Relaxed point defects in SiCGa3N3 (Pmn21)

Each is one defect in a periodic cell, named by the atoms that it adds and removes. Nearby atoms may have rearranged, and its site needn't be the most stable one. Unless it was free, the lattice is the bulk crystal's, which may come from another functional.

One interstitial C atom (C13Ga36N36Si12, charge -2), loosely relaxed in r2SCAN:
97
Lattice="0 0 -10.295 9.4362 0 -5.1475 0 -10.9287 0" pbc="T T T"
C 6.311 -10.587 -13.676
C 9.434 -10.594 -13.67
N 7.883 -7.721 -13.48
N 6.303 -4.949 -13.463
N 7.865 -2.17 -13.497
Si 7.877 -0.448 -12.974
Ga 9.425 -8.751 -12.881
Ga 6.294 -8.721 -12.928
Ga 4.744 -5.911 -12.818
Ga 7.867 -5.913 -12.82
Ga 6.306 -3.116 -12.82
Ga 9.414 -3.131 -12.826
C 1.597 -0.321 -11.074
C 4.728 -0.277 -11.103
C 7.908 -0.336 -11.117
N 6.278 -8.714 -10.992
N 9.432 -8.753 -10.887
N 3.153 -8.737 -10.887
N 1.586 -5.953 -10.881
N 4.734 -5.935 -10.879
N 7.873 -5.948 -10.884
N 3.181 -3.167 -10.879
N 6.309 -3.161 -10.883
Si 3.17 -10.47 -10.386
Si 6.37 -10.471 -10.333
Ga 1.576 -7.788 -10.262
Ga 4.749 -7.781 -10.267
Ga 3.159 -4.986 -10.256
Ga 1.61 -2.176 -10.302
Ga 7.868 -2.152 -10.272
Ga 7.829 -7.812 -10.232
Ga 0.024 -4.989 -10.24
Ga 6.31 -4.979 -10.247
Ga 4.777 -2.106 -10.25
C 6.864 -10.019 -8.64
C 6.125 -0.464 -8.624
C 3.124 -10.609 -8.498
N 1.566 -7.771 -8.317
N 4.7 -7.675 -8.316
N 7.96 -7.574 -8.307
N 0.007 -4.97 -8.3
N 3.097 -5.015 -8.316
N 6.306 -4.914 -8.306
N 4.554 -2.349 -8.277
N 1.542 -2.171 -8.311
N 8.025 -2.233 -8.308
Si 7.868 -0.432 -7.86
Ga 9.419 -8.759 -7.777
Ga 3.169 -8.746 -7.75
Si 4.599 -0.628 -7.785
Si 1.556 -0.446 -7.812
Ga 6.346 -8.518 -7.692
Ga 1.559 -5.964 -7.677
Ga 4.722 -5.856 -7.691
Ga 7.915 -5.801 -7.681
Ga 6.316 -3.021 -7.726
Ga 3.041 -3.227 -7.644
C 7.867 -0.31 -5.959
C 1.584 -0.324 -5.932
C 4.698 -0.33 -5.923
N 3.151 -8.745 -5.757
N 6.302 -3.157 -5.763
N 6.291 -8.707 -5.719
N 1.583 -5.965 -5.734
N 4.729 -5.928 -5.744
N 7.881 -5.915 -5.734
N 0.014 -3.182 -5.747
N 3.134 -3.2 -5.708
Si 6.296 -10.464 -5.276
Si 0.008 -10.482 -5.219
Si 3.149 -10.468 -5.234
Ga 1.574 -2.179 -5.152
Ga 4.724 -2.189 -5.168
Ga 7.881 -2.168 -5.2
Ga 1.568 -7.796 -5.105
Ga 4.708 -7.759 -5.115
Ga 7.885 -7.755 -5.12
Ga 0.01 -4.998 -5.108
Ga 3.148 -5.013 -5.083
Ga 6.302 -4.969 -5.119
C 3.191 -10.576 -3.361
C 0.119 -10.634 -3.35
N 1.596 -7.748 -3.168
N 4.714 -7.715 -3.186
N 0.085 -4.944 -3.17
N 1.663 -2.167 -3.167
N 4.747 -2.156 -3.175
N 3.173 -4.972 -3.146
Si 1.646 -0.449 -2.664
Si 4.746 -0.423 -2.67
Ga 3.162 -8.733 -2.589
Ga 1.6 -5.939 -2.53
Ga 0.11 -3.139 -2.525
Ga 3.2 -3.137 -2.516
N 0.004 -8.742 -0.618
N 0.04 -3.176 -0.578
Si 0.006 -10.467 -0.115

One interstitial C atom (C13Ga36N36Si12, charge -4), loosely relaxed in r2SCAN:
97
Lattice="0 0 -10.295 9.4362 0 -5.1475 0 -10.9287 0" pbc="T T T"
C 6.29 -10.63 -13.654
C 9.419 -10.63 -13.606
N 7.829 -7.751 -13.55
N 6.288 -4.972 -13.531
N 7.865 -2.186 -13.442
Ga 6.289 -8.738 -12.923
Ga 9.33 -8.734 -12.858
Ga 7.865 -5.934 -12.894
Si 7.853 -0.471 -12.926
Ga 6.287 -3.189 -12.819
Ga 9.428 -3.178 -12.826
C 1.573 -0.355 -11.051
N 6.289 -8.823 -10.995
N 4.64 -5.931 -11.011
N 7.936 -5.925 -11.012
C 4.713 -0.357 -11.049
C 7.866 -0.358 -11.047
N 3.188 -8.76 -10.874
N 9.39 -8.758 -10.874
N 1.554 -5.965 -10.9
N 3.139 -3.183 -10.887
N 6.288 -3.229 -10.888
Si 3.145 -10.468 -10.365
Si 6.29 -10.461 -10.392
Si 9.434 -10.467 -10.365
Ga 3.15 -5.024 -10.285
Ga 9.427 -5.023 -10.281
Ga 1.571 -2.211 -10.307
Ga 4.741 -2.217 -10.298
Ga 7.835 -2.218 -10.298
Ga 1.629 -7.787 -10.217
Ga 4.826 -7.71 -10.071
Ga 7.75 -7.708 -10.072
Ga 6.288 -5.142 -10.11
C 6.29 -6.837 -8.979
C 3.066 -10.633 -8.491
C 6.29 -10.526 -8.498
N 0.014 -4.969 -8.369
N 1.424 -7.739 -8.297
N 3.161 -4.981 -8.34
N 9.418 -4.98 -8.338
N 1.556 -2.213 -8.311
N 4.676 -2.055 -8.314
N 7.902 -2.056 -8.313
N 6.285 -4.548 -8.189
N 4.316 -7.919 -8.127
N 8.265 -7.92 -8.13
Ga 6.292 -8.537 -7.854
Ga 4.857 -5.989 -7.811
Ga 7.724 -5.991 -7.812
Si 1.552 -0.499 -7.789
Si 4.692 -0.351 -7.811
Si 7.889 -0.351 -7.811
Ga 1.591 -5.928 -7.701
Ga 3.187 -3.162 -7.711
Ga 9.395 -3.16 -7.709
Ga 2.877 -8.841 -7.642
Ga 6.289 -2.874 -7.601
C 1.569 -0.354 -5.904
C 4.702 -0.294 -5.913
C 7.875 -0.295 -5.912
N 6.288 -8.748 -5.782
N 1.586 -5.964 -5.753
N 4.729 -5.944 -5.795
N 7.848 -5.945 -5.798
N 3.156 -3.178 -5.759
N 9.423 -3.178 -5.757
N 3.058 -8.793 -5.665
N 0.004 -3.183 -5.737
N 6.29 -3.086 -5.663
Si 3.127 -10.485 -5.187
Si 6.289 -10.441 -5.246
Ga 4.693 -7.787 -5.22
Ga 7.883 -7.787 -5.221
Ga 3.167 -5.022 -5.159
Ga 6.288 -4.977 -5.198
Ga 9.409 -5.023 -5.161
Ga 1.571 -2.21 -5.161
Ga 1.512 -7.787 -5.07
Ga 4.7 -2.155 -5.139
Ga 7.879 -2.155 -5.135
C 0.077 -10.634 -3.344
C 3.16 -10.631 -3.31
N 4.751 -7.754 -3.255
N 1.719 -7.738 -3.15
N 3.129 -4.968 -3.22
N 1.586 -2.212 -3.165
N 4.714 -2.185 -3.151
Ga 3.248 -8.735 -2.564
Ga 1.553 -5.928 -2.552
Ga 4.712 -5.938 -2.598
Si 1.591 -0.499 -2.641
Si 4.727 -0.472 -2.632
Ga 0.268 -8.841 -2.494
Ga 3.15 -3.177 -2.535
N 0.083 -8.792 -0.516
Si 0.015 -10.485 -0.04

One interstitial C atom (C13Ga36N36Si12, charge +1, atomic moments summing to 0.6 μB), loosely relaxed in r2SCAN:
97
Lattice="0 0 -10.295 9.4362 0 -5.1475 0 -10.9287 0" pbc="T T T"
C 6.15 -10.582 -13.638
N 7.818 -7.687 -13.458
N 6.263 -4.963 -13.463
N 7.828 -2.14 -13.451
N 9.431 -4.944 -13.449
C 8.905 -10.307 -13.178
Ga 6.262 -8.722 -12.872
Ga 4.702 -5.926 -12.828
Ga 7.837 -5.863 -12.821
Ga 6.255 -3.16 -12.826
Ga 9.432 -3.105 -12.827
Si 7.548 -0.505 -12.83
Ga 9.389 -8.469 -12.687
C 1.652 -0.377 -11.17
C 4.726 -0.345 -11.072
C 7.816 -0.371 -10.993
N 3.145 -8.768 -10.882
N 6.292 -8.761 -10.879
N 1.568 -5.973 -10.867
N 4.719 -5.97 -10.887
N 7.86 -5.952 -10.879
N 3.153 -3.208 -10.895
N 6.286 -3.202 -10.888
N 9.432 -3.182 -10.893
Si 3.177 -10.491 -10.399
Si 9.429 -10.475 -10.394
Si 6.27 -10.473 -10.342
Ga 1.565 -7.808 -10.252
Ga 4.712 -7.79 -10.251
Ga 3.149 -5.025 -10.26
Ga 1.591 -2.206 -10.334
Ga 4.718 -2.206 -10.312
Ga 7.854 -2.232 -10.278
Ga 7.827 -7.761 -10.206
Ga 0.001 -5.011 -10.244
Ga 6.28 -5.016 -10.245
C 0.449 -10.711 -8.815
C 3.275 -10.594 -8.509
C 6.321 -10.594 -8.474
N 1.558 -7.747 -8.296
N 4.721 -7.748 -8.311
N 7.851 -7.737 -8.28
N 3.158 -4.988 -8.319
N 6.294 -4.98 -8.304
N 1.615 -2.19 -8.329
N 4.743 -2.182 -8.319
N 7.867 -2.191 -8.301
Si 1.82 -0.51 -7.802
Si 4.789 -0.466 -7.798
Si 7.872 -0.469 -7.817
Ga 3.155 -8.736 -7.734
Ga 6.288 -8.739 -7.715
Ga 1.58 -5.895 -7.68
Ga 4.727 -5.933 -7.677
Ga 7.867 -5.915 -7.662
Ga 3.187 -3.177 -7.688
Ga 6.299 -3.16 -7.67
C 1.586 -0.322 -5.956
C 4.729 -0.342 -5.924
C 7.866 -0.34 -5.921
N 3.153 -3.193 -5.751
N 3.151 -8.751 -5.748
N 6.295 -8.762 -5.724
N 1.573 -5.956 -5.738
N 4.719 -5.962 -5.738
N 7.87 -5.967 -5.722
N 6.295 -3.192 -5.73
N 0 -8.71 -5.625
Si 3.162 -10.468 -5.241
Si 6.283 -10.479 -5.225
Ga 1.577 -2.206 -5.188
Ga 4.719 -2.2 -5.162
Ga 7.865 -2.193 -5.16
Ga 1.61 -7.765 -5.066
Ga 4.723 -7.784 -5.102
Ga 7.875 -7.803 -5.11
Ga 0.002 -5.008 -5.104
Ga 3.149 -5.012 -5.105
Ga 6.29 -5.018 -5.108
C 0.005 -10.62 -3.355
C 3.119 -10.592 -3.376
N 4.698 -7.742 -3.163
N 0 -4.975 -3.16
N 3.134 -4.982 -3.165
N 1.573 -2.197 -3.207
N 4.693 -2.176 -3.17
N 1.58 -7.737 -3.141
Si 1.591 -0.48 -2.725
Si 4.638 -0.46 -2.661
Ga 0.001 -8.733 -2.631
Ga 3.138 -8.744 -2.582
Ga 1.567 -5.92 -2.515
Ga 0.007 -3.151 -2.533
Ga 3.136 -3.162 -2.543
N 0.011 -8.784 -0.619
N 0.004 -3.186 -0.582
Si 0.076 -10.534 -0.318

One interstitial C atom (C13Ga36N36Si12, charge +3, atomic moments summing to 0.6 μB), loosely relaxed in r2SCAN:
97
Lattice="0 0 -10.295 9.4362 0 -5.1475 0 -10.9287 0" pbc="T T T"
C 6.288 -10.612 -13.629
C 9.432 -10.589 -13.64
N 7.868 -7.738 -13.463
N 6.289 -4.959 -13.463
N 7.858 -2.173 -13.47
Ga 6.29 -8.751 -12.912
Ga 9.431 -8.739 -12.892
Ga 7.869 -5.905 -12.867
Si 7.862 -0.456 -12.948
Ga 6.287 -3.131 -12.833
Ga 9.432 -3.123 -12.831
C 1.572 -0.319 -11.067
C 4.713 -0.337 -11.067
C 7.864 -0.337 -11.067
N 3.139 -8.752 -10.888
N 6.291 -8.777 -10.92
N 1.568 -5.954 -10.886
N 4.696 -5.946 -10.932
N 7.886 -5.946 -10.931
N 3.137 -3.178 -10.893
N 6.289 -3.184 -10.873
Si 3.149 -10.478 -10.391
Si 6.289 -10.494 -10.401
Si 9.429 -10.479 -10.391
Ga 4.723 -7.781 -10.389
Ga 7.858 -7.781 -10.389
Ga 6.29 -5.022 -10.385
Ga 1.579 -7.772 -10.262
Ga 3.142 -4.996 -10.284
Ga 1.575 -2.182 -10.316
Ga 4.706 -2.197 -10.331
Ga 7.872 -2.197 -10.33
Ga 0.034 -4.98 -10.222
C 6.289 -6.851 -8.628
C 6.289 -10.666 -8.51
C 3.162 -10.598 -8.5
C 9.416 -10.598 -8.5
N 5.044 -7.564 -8.398
N 7.536 -7.564 -8.398
N 6.289 -5.407 -8.405
N 1.602 -7.727 -8.317
N 0 -4.95 -8.307
N 3.086 -4.936 -8.336
N 1.564 -2.151 -8.328
N 4.699 -2.207 -8.33
N 7.875 -2.205 -8.33
Si 4.71 -0.479 -7.796
Si 7.869 -0.478 -7.796
Si 1.554 -0.449 -7.799
Ga 3.035 -8.812 -7.686
Ga 1.535 -5.905 -7.671
Ga 3.101 -3.117 -7.677
Ga 6.29 -8.957 -7.612
Ga 8.057 -5.815 -7.551
Ga 6.287 -3.001 -7.636
Ga 4.522 -5.816 -7.55
C 1.569 -0.32 -5.92
C 4.718 -0.341 -5.918
C 7.861 -0.341 -5.917
N 6.287 -3.206 -5.757
N 0.006 -8.753 -5.742
N 6.289 -8.774 -5.706
N 3.151 -8.749 -5.747
N 9.429 -8.748 -5.746
N 1.576 -5.956 -5.74
N 4.697 -5.95 -5.688
N 7.882 -5.95 -5.69
N 0.004 -3.178 -5.747
N 3.135 -3.183 -5.745
Si 3.143 -10.49 -5.224
Si 6.289 -10.515 -5.195
Si 9.435 -10.489 -5.224
Ga 1.566 -2.182 -5.168
Ga 4.697 -2.201 -5.152
Ga 7.877 -2.201 -5.155
Ga 1.564 -7.772 -5.114
Ga 4.712 -7.792 -5.094
Ga 7.866 -7.792 -5.095
Ga 0.004 -4.994 -5.138
Ga 3.108 -4.981 -5.073
Ga 6.289 -5.009 -5.091
C 3.146 -10.589 -3.345
N 1.542 -7.727 -3.167
N 4.713 -7.739 -3.168
N 3.143 -4.951 -3.158
N 0.057 -4.936 -3.19
N 1.576 -2.152 -3.18
N 4.716 -2.172 -3.174
Si 4.716 -0.455 -2.652
Si 1.588 -0.449 -2.651
Ga 3.151 -8.739 -2.595
Ga 4.712 -5.906 -2.572
Ga 0.108 -8.811 -2.538
Ga 1.609 -5.904 -2.522
Ga 0.037 -3.117 -2.532
Ga 3.145 -3.124 -2.534
N 0.005 -3.182 -0.6

One interstitial C atom (C13Ga36N36Si12, charge -1, atomic moments summing to 0.6 μB), loosely relaxed in r2SCAN:
97
Lattice="0 0 -10.295 9.4362 0 -5.1475 0 -10.9287 0" pbc="T T T"
C 6.312 -10.598 -13.676
C 9.429 -10.595 -13.659
N 7.886 -7.729 -13.462
N 6.301 -4.953 -13.46
N 7.859 -2.177 -13.489
Si 7.876 -0.455 -12.978
Ga 6.304 -8.735 -12.911
Ga 4.74 -5.912 -12.817
Ga 7.867 -5.914 -12.82
Ga 6.293 -3.123 -12.823
Ga 9.411 -3.139 -12.821
C 1.597 -0.324 -11.073
C 4.708 -0.298 -11.143
C 7.919 -0.341 -11.117
N 3.159 -8.744 -10.885
N 6.29 -8.749 -10.948
N 4.735 -5.952 -10.876
N 7.87 -5.954 -10.882
N 1.58 -5.949 -10.886
N 3.164 -3.18 -10.887
N 6.297 -3.165 -10.881
N 9.435 -3.177 -10.883
Si 3.168 -10.478 -10.394
Si 6.364 -10.508 -10.393
Ga 1.59 -7.78 -10.258
Ga 4.752 -7.796 -10.264
Ga 3.158 -4.999 -10.26
Ga 6.306 -4.988 -10.252
Ga 1.597 -2.183 -10.308
Ga 7.855 -2.154 -10.296
Ga 4.745 -2.125 -10.282
Ga 7.85 -7.81 -10.236
Ga 0.02 -4.985 -10.244
C 5.956 -0.284 -8.735
C 6.894 -10.127 -8.587
C 3.087 -10.611 -8.503
N 1.582 -7.769 -8.315
N 4.751 -7.731 -8.311
N 7.976 -7.591 -8.309
N 0.008 -4.971 -8.302
N 3.116 -5.031 -8.319
N 6.308 -4.925 -8.308
N 4.566 -2.329 -8.287
N 1.539 -2.181 -8.315
N 7.92 -2.116 -8.306
Si 4.526 -0.62 -7.772
Si 1.538 -0.456 -7.81
Si 8.049 -0.373 -7.806
Ga 3.177 -8.751 -7.748
Ga 0.003 -8.747 -7.731
Ga 6.401 -8.552 -7.665
Ga 1.561 -5.96 -7.677
Ga 4.731 -5.895 -7.692
Ga 7.913 -5.814 -7.674
Ga 3.047 -3.236 -7.657
Ga 6.283 -3.065 -7.71
C 1.588 -0.327 -5.933
C 4.708 -0.334 -5.925
C 7.894 -0.314 -5.935
N 3.16 -8.744 -5.757
N 6.3 -3.161 -5.76
N 0.01 -8.749 -5.739
N 6.306 -8.714 -5.704
N 1.578 -5.958 -5.734
N 4.731 -5.939 -5.745
N 7.88 -5.922 -5.73
N 3.129 -3.201 -5.721
Si 6.307 -10.465 -5.271
Si 0.021 -10.471 -5.228
Si 3.151 -10.465 -5.238
Ga 1.571 -2.181 -5.157
Ga 4.715 -2.199 -5.169
Ga 7.875 -2.176 -5.18
Ga 1.581 -7.786 -5.108
Ga 4.719 -7.765 -5.104
Ga 7.894 -7.757 -5.101
Ga 0.004 -4.998 -5.109
Ga 3.15 -5.015 -5.091
Ga 6.3 -4.979 -5.113
C 3.197 -10.569 -3.372
C 0.175 -10.575 -3.348
N 1.619 -7.716 -3.17
N 4.733 -7.722 -3.173
N 3.173 -4.966 -3.153
N 0.054 -4.907 -3.169
N 1.625 -2.153 -3.17
N 4.731 -2.166 -3.187
Si 1.671 -0.437 -2.658
Si 4.738 -0.434 -2.694
Ga 0.036 -8.706 -2.607
Ga 3.174 -8.725 -2.587
Ga 1.592 -5.903 -2.534
Ga 0.045 -3.096 -2.534
Ga 3.174 -3.136 -2.528
N 0.016 -8.738 -0.605
N 0.02 -3.17 -0.592
Si 0.024 -10.461 -0.092

One interstitial C atom (C13Ga36N36Si12, charge -3, atomic moments summing to 0.8 μB), loosely relaxed in r2SCAN:
97
Lattice="0 0 -10.295 9.4362 0 -5.1475 0 -10.9287 0" pbc="T T T"
C 6.289 -10.626 -13.66
C 9.419 -10.624 -13.618
N 7.826 -7.745 -13.536
N 6.289 -4.971 -13.506
N 7.861 -2.185 -13.446
Ga 6.289 -8.745 -12.929
Ga 9.335 -8.739 -12.873
Ga 4.719 -5.936 -12.864
Ga 7.862 -5.931 -12.87
Si 7.854 -0.47 -12.935
Ga 6.287 -3.18 -12.811
Ga 9.428 -3.168 -12.825
C 4.713 -0.359 -11.054
C 7.865 -0.36 -11.053
C 1.572 -0.35 -11.055
N 6.292 -8.827 -10.998
N 4.664 -5.951 -10.962
N 7.921 -5.945 -10.972
N 3.179 -8.766 -10.888
N 9.403 -8.767 -10.892
N 1.559 -5.962 -10.895
N 3.139 -3.189 -10.886
N 6.288 -3.24 -10.878
Si 3.145 -10.472 -10.37
Si 6.29 -10.472 -10.397
Si 9.434 -10.473 -10.371
Ga 3.15 -5.025 -10.269
Ga 9.43 -5.023 -10.269
Ga 1.572 -2.208 -10.308
Ga 4.738 -2.221 -10.302
Ga 7.837 -2.222 -10.301
Ga 1.619 -7.787 -10.228
Ga 4.805 -7.757 -10.128
Ga 7.784 -7.754 -10.137
Ga 6.294 -5.157 -10.114
C 6.306 -6.951 -8.913
C 3.08 -10.614 -8.491
C 6.288 -10.531 -8.5
N 1.416 -7.733 -8.308
N 0.005 -4.967 -8.348
N 3.155 -4.966 -8.327
N 9.423 -4.964 -8.327
N 1.557 -2.199 -8.312
N 4.68 -2.072 -8.314
N 7.892 -2.075 -8.313
N 4.295 -7.825 -8.209
N 8.286 -7.823 -8.215
N 6.28 -4.614 -8.205
Ga 6.283 -8.58 -7.83
Ga 4.826 -5.964 -7.758
Ga 7.753 -5.96 -7.763
Si 1.554 -0.486 -7.793
Si 4.693 -0.367 -7.811
Si 7.884 -0.368 -7.811
Ga 2.893 -8.807 -7.67
Ga 1.587 -5.924 -7.696
Ga 3.171 -3.149 -7.699
Ga 9.406 -3.147 -7.702
Ga 6.285 -2.915 -7.615
C 1.571 -0.349 -5.908
C 4.706 -0.3 -5.918
C 7.871 -0.3 -5.917
N 6.288 -8.743 -5.788
N 4.729 -5.943 -5.773
N 7.849 -5.941 -5.777
N 9.424 -3.177 -5.751
N 3.078 -8.782 -5.694
N 1.584 -5.963 -5.747
N 0.003 -3.188 -5.736
N 3.153 -3.179 -5.749
N 6.29 -3.103 -5.677
Si 3.133 -10.48 -5.201
Si 6.289 -10.448 -5.25
Ga 4.697 -7.782 -5.194
Ga 7.879 -7.781 -5.198
Ga 6.288 -4.978 -5.165
Ga 1.57 -2.207 -5.161
Ga 1.523 -7.787 -5.08
Ga 3.16 -5.019 -5.14
Ga 9.418 -5.017 -5.142
Ga 4.703 -2.16 -5.142
Ga 7.874 -2.16 -5.138
C 0.061 -10.618 -3.345
C 3.158 -10.624 -3.322
N 1.724 -7.735 -3.159
N 4.752 -7.748 -3.238
N 3.14 -4.97 -3.198
N 1.584 -2.199 -3.165
N 4.715 -2.184 -3.154
Ga 3.242 -8.739 -2.575
Si 1.589 -0.486 -2.645
Si 4.725 -0.47 -2.64
Ga 0.246 -8.811 -2.525
Ga 1.556 -5.925 -2.549
Ga 3.15 -3.169 -2.533
N 0.063 -8.782 -0.549
Si 0.01 -10.48 -0.055

One interstitial Ga atom (C12Ga37N36Si12, charge +3), loosely relaxed in r2SCAN:
97
Lattice="0 0 -10.295 9.4362 0 -5.1475 0 -10.9287 0" pbc="T T T"
C 6.288 -10.577 -13.65
C 9.434 -10.584 -13.644
N 9.395 -4.971 -13.489
N 7.85 -2.162 -13.482
N 7.871 -7.738 -13.391
N 6.289 -4.958 -13.417
Si 7.869 -0.445 -12.965
Ga 6.289 -8.749 -12.852
Ga 9.421 -3.122 -12.865
Ga 4.721 -5.906 -12.8
Ga 7.857 -5.906 -12.799
Ga 6.286 -3.107 -12.815
C 1.574 -0.327 -11.073
C 4.708 -0.339 -11.084
C 7.867 -0.34 -11.085
N 3.153 -8.753 -10.868
N 6.289 -8.774 -10.852
N 9.426 -8.753 -10.867
N 1.542 -5.964 -10.915
N 4.702 -5.949 -10.852
N 7.877 -5.949 -10.851
N 3.134 -3.174 -10.931
N 6.287 -3.183 -10.877
Si 3.148 -10.485 -10.376
Si 6.288 -10.531 -10.423
Si 9.429 -10.485 -10.376
Ga 1.59 -7.786 -10.255
Ga 4.72 -7.786 -10.274
Ga 7.858 -7.786 -10.274
Ga 0.002 -4.996 -10.273
Ga 3.096 -4.974 -10.323
Ga 6.288 -4.995 -10.275
Ga 1.571 -2.186 -10.327
Ga 4.703 -2.198 -10.325
Ga 7.871 -2.197 -10.324
C 6.287 -10.744 -8.544
C 3.152 -10.595 -8.492
C 9.423 -10.594 -8.492
N 3.019 -4.905 -8.378
N 1.586 -7.741 -8.316
N 4.775 -7.711 -8.258
N 7.8 -7.709 -8.257
N 6.286 -4.998 -8.289
N 1.553 -2.152 -8.341
N 4.697 -2.205 -8.326
N 7.876 -2.205 -8.326
Ga 6.288 -8.974 -7.934
Ga 4.534 -5.782 -7.851
Ga 8.041 -5.781 -7.852
Si 4.689 -0.496 -7.807
Si 7.887 -0.495 -7.807
Si 1.563 -0.441 -7.808
Ga 0.025 -8.751 -7.704
Ga 3.141 -8.745 -7.719
Ga 9.434 -8.744 -7.719
Ga 1.515 -5.928 -7.704
Ga 3.1 -3.098 -7.693
Ga 6.287 -3.123 -7.682
Ga 6.289 -6.946 -6.736
C 1.565 -0.329 -5.925
C 4.715 -0.313 -5.93
C 7.863 -0.312 -5.931
N 1.6 -5.966 -5.768
N 4.795 -6.006 -5.795
N 7.783 -6.004 -5.794
N 0.005 -3.173 -5.781
N 3.156 -3.19 -5.758
N 9.42 -3.189 -5.756
N 3.118 -8.763 -5.739
N 6.291 -8.685 -5.748
N 6.288 -3.151 -5.748
Si 3.127 -10.488 -5.229
Si 6.289 -10.489 -5.235
Ga 0.047 -4.974 -5.176
Ga 1.569 -2.186 -5.179
Ga 4.71 -2.171 -5.165
Ga 7.866 -2.169 -5.166
Ga 1.552 -7.787 -5.106
Ga 3.139 -4.996 -5.128
Ga 4.598 -7.853 -4.974
Ga 7.982 -7.852 -4.973
Ga 6.289 -4.884 -5.016
C 3.141 -10.584 -3.349
N 1.553 -7.741 -3.167
N 3.181 -4.972 -3.195
N 0.12 -4.905 -3.231
N 1.583 -2.151 -3.193
N 4.722 -2.161 -3.186
N 4.707 -7.738 -3.096
Si 1.577 -0.441 -2.661
Si 4.707 -0.445 -2.67
Ga 3.116 -8.75 -2.557
Ga 1.624 -5.927 -2.557
Ga 3.15 -3.123 -2.573
Ga 0.036 -3.098 -2.543
N 0.025 -8.761 -0.592
Si 0.014 -10.486 -0.08

One interstitial Ga atom (C12Ga37N36Si12, charge +1), loosely relaxed in r2SCAN:
97
Lattice="0 0 -10.295 9.4362 0 -5.1475 0 -10.9287 0" pbc="T T T"
C 6.289 -10.668 -13.625
N 7.866 -7.751 -13.499
N 7.865 -2.202 -13.456
N 6.262 -4.962 -13.445
Ga 6.252 -8.758 -13.052
Ga 7.865 -5.9 -12.92
Si 7.865 -0.489 -12.942
Ga 4.707 -5.904 -12.801
Ga 6.284 -3.148 -12.817
N 6.161 -8.803 -11.108
C 4.694 -0.369 -11.061
C 1.579 -0.343 -11.066
C 7.865 -0.345 -11.061
N 7.862 -5.952 -10.954
N 3.156 -8.765 -10.888
N 4.718 -5.964 -10.863
N 1.575 -5.949 -10.896
N 3.147 -3.195 -10.888
N 6.293 -3.2 -10.874
N 9.434 -3.2 -10.874
Ga 7.865 -7.838 -10.769
Si 6.255 -10.477 -10.472
Si 3.143 -10.482 -10.374
Ga 4.74 -7.803 -10.278
Ga 6.302 -5.031 -10.257
Ga 9.421 -5.031 -10.257
Ga 1.585 -2.202 -10.309
Ga 4.717 -2.216 -10.307
Ga 7.864 -2.207 -10.309
Ga 1.657 -7.743 -10.209
Ga 0.028 -4.974 -10.227
Ga 3.149 -5.008 -10.25
Ga 7.863 -9.068 -8.911
C 0.005 -10.668 -8.478
C 3.145 -10.596 -8.489
C 6.317 -10.535 -8.493
C 9.414 -10.538 -8.491
N 1.614 -7.704 -8.311
N 4.697 -7.732 -8.316
N 0.031 -4.961 -8.297
N 3.15 -4.958 -8.311
N 6.306 -4.989 -8.311
N 9.419 -4.988 -8.312
N 1.584 -2.186 -8.317
N 4.734 -2.158 -8.319
N 7.863 -2.183 -8.312
Ga 0.044 -8.758 -7.902
Si 1.585 -0.479 -7.794
Si 4.707 -0.45 -7.795
Si 7.865 -0.511 -7.753
Ga 3.116 -8.739 -7.724
Ga 1.586 -5.904 -7.653
Ga 4.712 -5.901 -7.686
Ga 6.286 -3.157 -7.677
Ga 0.01 -3.147 -7.669
Ga 3.153 -3.139 -7.68
Ga 7.864 -5.884 -7.582
N 7.866 -7.793 -7.452
Ga 6.062 -8.696 -7.433
N 0.132 -8.802 -5.958
C 1.6 -0.367 -5.914
C 4.715 -0.345 -5.918
C 7.865 -0.329 -5.898
N 3.141 -8.766 -5.74
N 1.573 -5.962 -5.715
N 4.716 -5.951 -5.747
N 3.142 -3.196 -5.74
N 6.279 -3.17 -5.741
N 7.865 -5.848 -5.633
N 6.19 -8.798 -5.541
Si 0.039 -10.476 -5.322
Ga 7.867 -7.762 -5.253
Si 3.152 -10.482 -5.225
Si 6.271 -10.531 -5.178
Ga 1.572 -2.215 -5.16
Ga 4.703 -2.203 -5.159
Ga 1.556 -7.801 -5.134
Ga 4.638 -7.745 -5.059
Ga 3.142 -5.008 -5.101
Ga 6.263 -4.976 -5.08
Ga 7.863 -2.212 -5.15
C 3.15 -10.597 -3.339
N 1.597 -7.732 -3.172
N 4.681 -7.704 -3.162
N 3.14 -4.959 -3.162
N 1.556 -2.158 -3.171
N 4.707 -2.188 -3.168
Ga 3.178 -8.738 -2.576
Si 4.71 -0.482 -2.646
Si 1.588 -0.45 -2.647
Ga 1.577 -5.901 -2.54
Ga 0.004 -3.156 -2.532
Ga 3.137 -3.139 -2.532
Ga 0.233 -8.697 -2.289
N 0.011 -3.169 -0.595
N 0.106 -8.797 -0.395
Si 0.023 -10.529 -0.031
